Relaxed structures: Pnma Ca2Si(100) on Pnma SrCaSi(100)

1 cell of Ca2Si(100) on 1 of SrCaSi(100), with [010] along [010]; the film is strained by +2.1% and +1.2% in the plane and −1.4% along its normal. The learned potential PET-MAD placed the film on the substrate, for up to three pairs of terminations. DFT then relaxed up to 6 Å on each side of the interface, with the rest of the substrate held and the rest of the film rigid, and the same atoms of each slab alone.

The interface (36 Ca, 24 Si and 12 Sr atoms), relaxed in r2SCAN+rVV10:
72
Lattice="4.911 0 0 0 9.1053 0 0 0 60.48" pbc="T T F"
Sr 1.228 7.402 7.472
Ca 1.222 3.647 8.104
Si 3.684 5.574 8.716
Si 1.226 0.948 9.293
Ca 3.684 8.548 9.868
Sr 3.685 2.92 10.825
Sr 1.229 6.197 11.199
Ca 1.227 0.663 12.279
Si 3.683 8.139 12.914
Si 1.228 3.587 13.186
Ca 3.683 5.227 13.875
Sr 3.683 1.633 14.894
Sr 1.228 7.472 15.24
Ca 1.228 3.878 16.259
Si 3.683 5.519 16.947
Si 1.228 0.966 17.22
Ca 3.683 8.431 17.908
Sr 3.683 2.92 18.927
Sr 1.228 6.186 19.273
Ca 1.228 0.674 20.292
Si 3.683 8.139 20.98
Si 1.228 3.587 21.253
Ca 3.683 5.227 21.941
Sr 3.683 1.633 22.96
Sr 1.228 7.472 23.306
Ca 1.228 3.878 24.325
Si 3.683 5.519 25.013
Si 1.228 0.966 25.286
Ca 3.683 8.441 25.964
Sr 3.684 2.931 26.963
Sr 1.228 6.209 27.296
Ca 1.228 0.69 28.359
Si 3.683 8.146 29.034
Si 1.229 3.628 29.233
Ca 3.684 5.265 29.936
Sr 3.683 1.678 30.898
Ca 1.228 7.504 31.194
Ca 1.229 3.892 32.302
Si 1.228 0.921 33.031
Si 3.684 5.509 32.966
Ca 3.683 8.426 33.723
Ca 3.685 2.929 34.729
Ca 1.228 6.22 34.981
Ca 1.229 0.711 36.049
Si 1.229 3.652 36.725
Si 3.684 8.193 36.743
Ca 3.683 5.258 37.421
Ca 3.684 1.657 38.463
Ca 1.23 7.489 38.723
Ca 1.228 3.886 39.764
Si 1.228 0.937 40.47
Si 3.683 5.486 40.455
Ca 3.685 8.435 41.162
Ca 3.684 2.932 42.206
Ca 1.227 6.205 42.464
Ca 1.229 0.702 43.506
Si 1.229 3.652 44.212
Si 3.685 8.209 44.205
Ca 3.683 5.258 44.908
Ca 3.684 1.657 45.95
Ca 1.23 7.489 46.21
Ca 1.228 3.886 47.252
Si 3.683 5.486 47.942
Si 1.228 0.937 47.958
Ca 3.685 8.424 48.607
Ca 3.689 2.919 49.696
Ca 1.23 6.194 50.033
Ca 1.232 0.54 50.938
Si 3.687 8.202 51.575
Si 1.225 3.52 51.945
Ca 3.677 5.447 52.534
Ca 3.679 1.771 53.076

The strained slab of Pnma Ca2Si(100) alone (24 Ca and 12 Si atoms), relaxed in r2SCAN+rVV10:
36
Lattice="4.911 0 0 0 9.1053 0 0 0 34.56" pbc="T T F"
Ca 1.229 7.35 6.52
Ca 1.231 3.683 7.048
Si 3.685 5.623 7.661
Si 1.228 0.925 8.055
Ca 3.684 8.586 8.669
Ca 3.686 2.946 9.553
Ca 1.23 6.225 9.922
Ca 1.229 0.725 11.009
Si 1.229 3.66 11.649
Si 3.685 8.177 11.698
Ca 3.683 5.267 12.345
Ca 3.684 1.665 13.387
Ca 1.231 7.497 13.647
Ca 1.228 3.894 14.689
Si 1.229 0.946 15.395
Si 3.684 5.495 15.379
Ca 3.686 8.444 16.087
Ca 3.685 2.941 17.13
Ca 1.227 6.214 17.388
Ca 1.23 0.711 18.43
Si 1.229 3.66 19.136
Si 3.686 8.217 19.129
Ca 3.683 5.267 19.833
Ca 3.684 1.665 20.875
Ca 1.231 7.497 21.134
Ca 1.228 3.894 22.176
Si 1.229 0.946 22.882
Si 3.684 5.495 22.867
Ca 3.686 8.432 23.531
Ca 3.69 2.928 24.62
Ca 1.23 6.203 24.957
Ca 1.232 0.548 25.862
Si 3.688 8.21 26.499
Si 1.226 3.528 26.869
Ca 3.677 5.455 27.458
Ca 3.68 1.78 28
